Relaxed surfaces of Sc4RhSn4 (C2/m)

Miller indices refer to the conventional cell with roughly a = 10.5 Å, b = 4.2 Å, c = 17.9 Å, beta = 104.3°. A slab's termination, or an adsorbate's site, needn't be the most stable one. Unless it was free, the lattice is the bulk crystal's, which may come from another functional.

A (20-1) slab (4 Rh, 16 Sc and 16 Sn atoms), relaxed in r2SCAN:
36
Lattice="4.2802 0 0 2.1401 17.7114 0 0 0 23.8692" pbc="T T F"
Sc 2.14 14.677 7.801
Sn 4.28 8.364 7.902
Sc 2.14 10.416 7.86
Sn 4.28 12.572 7.914
Sn 4.28 16.748 7.857
Sc 4.28 1.085 8.068
Sn 2.14 3.157 8.283
Sc 4.28 5.405 8.395
Rh 2.14 7.21 8.921
Rh 4.28 10.557 9.739
Sn 4.28 14.565 10.083
Sc 2.14 12.388 10.337
Sn 2.14 0.941 10.375
Sn 2.14 5.081 10.541
Sn 2.14 9.311 10.633
Sc 2.14 16.598 10.559
Sc 4.28 2.939 10.854
Sc 4.28 7.113 11.137
Sc 4.28 10.351 12.733
Sc 4.28 14.525 13.016
Sn 2.14 8.153 13.236
Sc 2.14 0.867 13.31
Sn 2.14 12.383 13.329
Sc 2.14 5.077 13.532
Sn 2.14 16.524 13.494
Sn 4.28 2.9 13.786
Rh 4.28 6.907 14.13
Rh 2.14 10.255 14.948
Sc 4.28 12.059 15.474
Sn 2.14 14.307 15.586
Sc 4.28 16.379 15.801
Sn 4.28 0.716 16.012
Sn 4.28 4.892 15.955
Sc 2.14 7.048 16.009
Sn 4.28 9.1 15.967
Sc 2.14 2.788 16.068

A (001) slab (2 Rh, 8 Sc and 8 Sn atoms), relaxed in r2SCAN with the first 6 atoms held:
18
Lattice="4.2802 0 0 2.1401 5.3205 0 0 0 30.5152" pbc="T T F"
Sc 2.14 2.316 12.724
Rh 4.28 0.038 12.764
Sc 4.28 4.846 14.604
Sn 4.28 1.826 14.743
Sn 2.14 5.124 16.82
Sc 2.14 2.212 16.87
Sn 4.28 4.449 7.328
Sc 4.28 1.369 7.672
Rh 2.14 0.889 9.374
Sc 2.14 3.788 9.382
Sn 4.28 1.687 10.646
Sn 4.28 4.487 11.55
Sn 4.28 1.886 18.934
Sc 4.28 4.755 18.872
Sn 2.14 4.98 20.958
Sc 2.14 2.036 21.078
Sc 4.28 4.494 22.882
Sn 4.28 1.388 23.281

A (11-5) slab (8 Rh, 32 Sc and 32 Sn atoms), relaxed in r2SCAN:
72
Lattice="5.7348 0 0 -0.6902 25.3654 0 0 0 24.7802" pbc="T T F"
Sn 1.581 1.206 7.55
Rh 0.213 6.648 7.79
Sn 0.201 9.257 7.804
Sn 2.514 20.822 7.826
Sc 1.27 4.184 7.905
Sn 2.781 10.66 7.955
Sn 4.053 15.037 8.026
Sc 2.099 23.763 8.124
Sn 4.125 4.714 8.182
Sc 2.81 7.481 8.233
Sc -0.095 12.35 8.288
Sc 3.721 17.964 8.336
Sn 4.922 24.365 8.29
Sc 4.375 1.721 8.498
Sn 0.822 18.636 8.574
Sc -0.422 21.399 8.684
Rh 2.497 13.059 8.919
Sc 1.218 15.584 8.973
Rh 4.362 9.489 9.994
Sc -0.157 7.01 10.201
Sn 0.108 3.926 10.547
Sc 1.258 1.083 10.573
Sc 1.218 10.314 10.793
Sn 4.122 11.965 10.841
Sn 1.015 23.519 10.784
Sc 2.062 20.738 10.877
Sn 1.041 13.37 11.034
Sn 2.436 17.739 10.981
Sc 2.915 4.659 11.107
Sn 2.635 7.697 11.124
Sc 3.911 15.101 11.079
Sc 3.77 24.264 11.3
Sn 3.926 1.823 11.402
Sn 4.762 21.427 11.579
Rh 0.777 15.851 11.815
Sc -0.46 18.388 11.821
Sc 3.907 9.823 12.96
Rh 2.67 12.36 12.966
Sn 4.42 6.784 13.201
Sn 0.211 1.023 13.378
Sc 5.413 3.947 13.481
Sc 5.271 13.11 13.701
Sn 2.406 14.841 13.746
Sn 0.813 20.514 13.656
Sc 0.533 23.552 13.673
Sn 1.011 10.472 13.799
Sc 1.385 7.473 13.903
Sn 5.06 16.246 13.94
Sn 2.432 4.692 13.997
Sc 2.229 17.897 13.987
Sc 2.879 1.763 14.207
Sn 3.339 24.284 14.233
Sc 3.605 21.201 14.58
Rh 4.82 18.722 14.786
Sc 2.23 12.627 15.807
Rh 0.951 15.152 15.861
Sc 3.87 6.812 16.096
Sn 2.625 9.575 16.206
Sc 5.498 1.124 16.282
Sc -0.274 10.247 16.444
Sn 4.26 3.846 16.49
Sc 3.543 15.861 16.492
Sc 0.637 20.73 16.548
Sn 5.057 23.497 16.598
Sc 1.348 4.448 16.656
Sn 5.129 13.174 16.754
Sn 0.666 17.551 16.826
Sc 2.178 24.027 16.875
Sn 0.933 7.389 16.954
Sn 3.246 18.954 16.976
Rh 3.234 21.563 16.99
Sn 2.556 1.639 17.231

A (10-1) slab (6 Rh, 24 Sc and 24 Sn atoms), relaxed in r2SCAN:
54
Lattice="4.2802 0 0 0 18.7283 0 0 0 30.2592" pbc="T T F"
Sn 0 12.103 7.584
Sc 2.14 14.287 7.9
Sn 0 16.312 8.502
Sn 2.14 8.267 8.73
Rh 0 9.74 8.898
Sc 2.14 18.312 9.184
Sc 0 6.349 9.266
Sc 2.14 11.314 9.625
Sn 0 1.576 9.879
Sn 0 13.648 10.046
Sc 2.14 3.693 10.67
Sc 2.14 15.549 11.042
Sc 0 8.976 11.343
Sn 2.14 6.738 11.374
Sn 0 17.574 11.377
Rh 0 5.239 11.675
Sc 2.14 0.657 12.312
Sn 2.14 10.667 12.572
Sn 0 2.747 12.659
Sc 0 12.805 12.861
Rh 2.14 8.226 13.653
Sn 2.14 14.612 13.786
Sc 2.14 4.524 13.867
Sn 0 6.779 13.99
Sc 0 16.657 14.146
Sc 0 9.771 14.68
Sn 2.14 11.966 15.138
Sn 2.14 18.51 15.121
Sc 0 1.977 15.579
Sc 0 13.819 16.113
Sn 0 4.969 16.269
Sc 2.14 7.224 16.393
Sn 2.14 15.864 16.473
Rh 2.14 3.522 16.606
Sc 0 17.672 17.399
Sn 0 9.001 17.6
Sn 2.14 1.081 17.687
Sc 2.14 11.091 17.947
Rh 0 6.509 18.585
Sc 0 2.772 18.917
Sn 2.14 5.01 18.885
Sn 0 12.902 18.882
Sc 2.14 14.927 19.217
Sc 2.14 8.055 19.59
Sn 0 16.828 20.213
Sn 0 10.172 20.38
Sc 2.14 0.434 20.634
Sc 0 5.399 20.994
Sc 2.14 12.164 21.076
Rh 0 2.008 21.361
Sn 2.14 3.481 21.529
Sn 0 14.165 21.757
Sc 2.14 16.19 22.359
Sn 0 18.373 22.675
